Relaxed structures: InSe

A uniaxial stress strained InSe along [001]. Positive strain is tensile. The atoms and the rest of the lattice relaxed, so that the only stress is the imposed one.

InSe (Fm-3m), relaxed in r2SCAN-L (VASP):
{"group": "Fm-3m", "cell": {"a": 5.894}, "sites": [["In", "4a", 0, 0, 0], ["Se", "4b", 0, 0, 0.5]]}

InSe (Fm-3m), +1% uniaxial strain along [001], relaxed in r2SCAN (our DFT code):
{"group": "I4/mmm", "cell": {"a": 4.128, "c": 5.922}, "sites": [["In", "2a", 0, 0, 0], ["Se", "2b", 0, 0, 0.5]]}

InSe (Fm-3m), +1% uniaxial strain along [001], relaxed in PBEsol (Quantum ESPRESSO):
{"group": "I4/mmm", "cell": {"a": 4.092, "c": 5.863}, "sites": [["In", "2a", 0, 0, 0], ["Se", "2b", 0, 0, 0.5]]}

InSe (Fm-3m), +1% uniaxial strain along [001], relaxed in rev-vdW-DF2 (VASP):
{"group": "I4/mmm", "cell": {"a": 4.148, "c": 5.945}, "sites": [["In", "2a", 0, 0, 0], ["Se", "2b", 0, 0, 0.5]]}

InSe (Fm-3m), +1% uniaxial strain along [001], relaxed in r2SCAN-L (VASP):
{"group": "I4/mmm", "cell": {"a": 4.15, "c": 5.953}, "sites": [["In", "2a", 0, 0, 0], ["Se", "2b", 0, 0, 0.5]]}

InSe (Fm-3m), +1% uniaxial strain along [001], relaxed in HSE06 (our DFT code):
{"group": "I4/mmm", "cell": {"a": 4.128, "c": 5.915}, "sites": [["In", "2a", 0, 0, 0], ["Se", "2b", 0, 0, 0.5]]}

InSe (Fm-3m), +1% uniaxial strain along [001], relaxed in LDA (CP2K):
{"group": "I4/mmm", "cell": {"a": 4.064, "c": 5.821}, "sites": [["In", "2a", 0, 0, 0], ["Se", "2b", 0, 0, 0.5]]}

InSe (Fm-3m), +2% uniaxial strain along [001], relaxed in r2SCAN (our DFT code):
{"group": "I4/mmm", "cell": {"a": 4.113, "c": 5.98}, "sites": [["In", "2a", 0, 0, 0], ["Se", "2b", 0, 0, 0.5]]}

InSe (Fm-3m), +2% uniaxial strain along [001], relaxed in PBEsol (Quantum ESPRESSO):
{"group": "I4/mmm", "cell": {"a": 4.077, "c": 5.921}, "sites": [["In", "2a", 0, 0, 0], ["Se", "2b", 0, 0, 0.5]]}

InSe (Fm-3m), +2% uniaxial strain along [001], relaxed in rev-vdW-DF2 (VASP):
{"group": "I4/mmm", "cell": {"a": 4.132, "c": 6.004}, "sites": [["In", "2a", 0, 0, 0], ["Se", "2b", 0, 0, 0.5]]}

InSe (Fm-3m), +2% uniaxial strain along [001], relaxed in r2SCAN-L (VASP):
{"group": "I4/mmm", "cell": {"a": 4.133, "c": 6.012}, "sites": [["In", "2a", 0, 0, 0], ["Se", "2b", 0, 0, 0.5]]}

InSe (Fm-3m), +2% uniaxial strain along [001], relaxed in HSE06 (our DFT code):
{"group": "I4/mmm", "cell": {"a": 4.112, "c": 5.974}, "sites": [["In", "2a", 0, 0, 0], ["Se", "2b", 0, 0, 0.5]]}

InSe (Fm-3m), +2% uniaxial strain along [001], relaxed in LDA (CP2K):
{"group": "I4/mmm", "cell": {"a": 4.051, "c": 5.879}, "sites": [["In", "2a", 0, 0, 0], ["Se", "2b", 0, 0, 0.5]]}

InSe (Fm-3m), +3% uniaxial strain along [001], relaxed in r2SCAN (our DFT code):
{"group": "I4/mmm", "cell": {"a": 4.1, "c": 6.039}, "sites": [["In", "2a", 0, 0, 0], ["Se", "2b", 0, 0, 0.5]]}

InSe (Fm-3m), +3% uniaxial strain along [001], relaxed in PBEsol (Quantum ESPRESSO):
{"group": "I4/mmm", "cell": {"a": 4.062, "c": 5.979}, "sites": [["In", "2a", 0, 0, 0], ["Se", "2b", 0, 0, 0.5]]}

InSe (Fm-3m), +3% uniaxial strain along [001], relaxed in rev-vdW-DF2 (VASP):
{"group": "I4/mmm", "cell": {"a": 4.118, "c": 6.063}, "sites": [["In", "2a", 0, 0, 0], ["Se", "2b", 0, 0, 0.5]]}

InSe (Fm-3m), +3% uniaxial strain along [001], relaxed in r2SCAN-L (VASP):
{"group": "I4/mmm", "cell": {"a": 4.12, "c": 6.071}, "sites": [["In", "2a", 0, 0, 0], ["Se", "2b", 0, 0, 0.5]]}

InSe (Fm-3m), +3% uniaxial strain along [001], relaxed in HSE06 (our DFT code):
{"group": "I4/mmm", "cell": {"a": 4.1, "c": 6.032}, "sites": [["In", "2a", 0, 0, 0], ["Se", "2b", 0, 0, 0.5]]}

InSe (Fm-3m), +3% uniaxial strain along [001], relaxed in LDA (CP2K):
{"group": "I4/mmm", "cell": {"a": 4.039, "c": 5.937}, "sites": [["In", "2a", 0, 0, 0], ["Se", "2b", 0, 0, 0.5]]}

InSe (Fm-3m), +3% uniaxial strain along [001], other dimensions held, relaxed in r2SCAN (our DFT code):
{"group": "I4/mmm", "cell": {"a": 4.146, "c": 6.039}, "sites": [["In", "2a", 0, 0, 0], ["Se", "2b", 0, 0, 0.5]]}

InSe (Fm-3m), +3% uniaxial strain along [001], other dimensions held, relaxed in PBEsol (Quantum ESPRESSO):
{"group": "I4/mmm", "cell": {"a": 4.104, "c": 5.979}, "sites": [["In", "2a", 0, 0, 0], ["Se", "2b", 0, 0, 0.5]]}

InSe (Fm-3m), +3% uniaxial strain along [001], other dimensions held, relaxed in rev-vdW-DF2 (VASP):
{"group": "I4/mmm", "cell": {"a": 4.162, "c": 6.063}, "sites": [["In", "2a", 0, 0, 0], ["Se", "2b", 0, 0, 0.5]]}

InSe (Fm-3m), +3% uniaxial strain along [001], other dimensions held, relaxed in r2SCAN-L (VASP):
{"group": "I4/mmm", "cell": {"a": 4.168, "c": 6.071}, "sites": [["In", "2a", 0, 0, 0], ["Se", "2b", 0, 0, 0.5]]}

InSe (Fm-3m), +3% uniaxial strain along [001], other dimensions held, relaxed in HSE06 (our DFT code):
{"group": "I4/mmm", "cell": {"a": 4.141, "c": 6.032}, "sites": [["In", "2a", 0, 0, 0], ["Se", "2b", 0, 0, 0.5]]}

InSe (Fm-3m), +3% uniaxial strain along [001], other dimensions held, relaxed in LDA (CP2K):
{"group": "I4/mmm", "cell": {"a": 4.075, "c": 5.937}, "sites": [["In", "2a", 0, 0, 0], ["Se", "2b", 0, 0, 0.5]]}
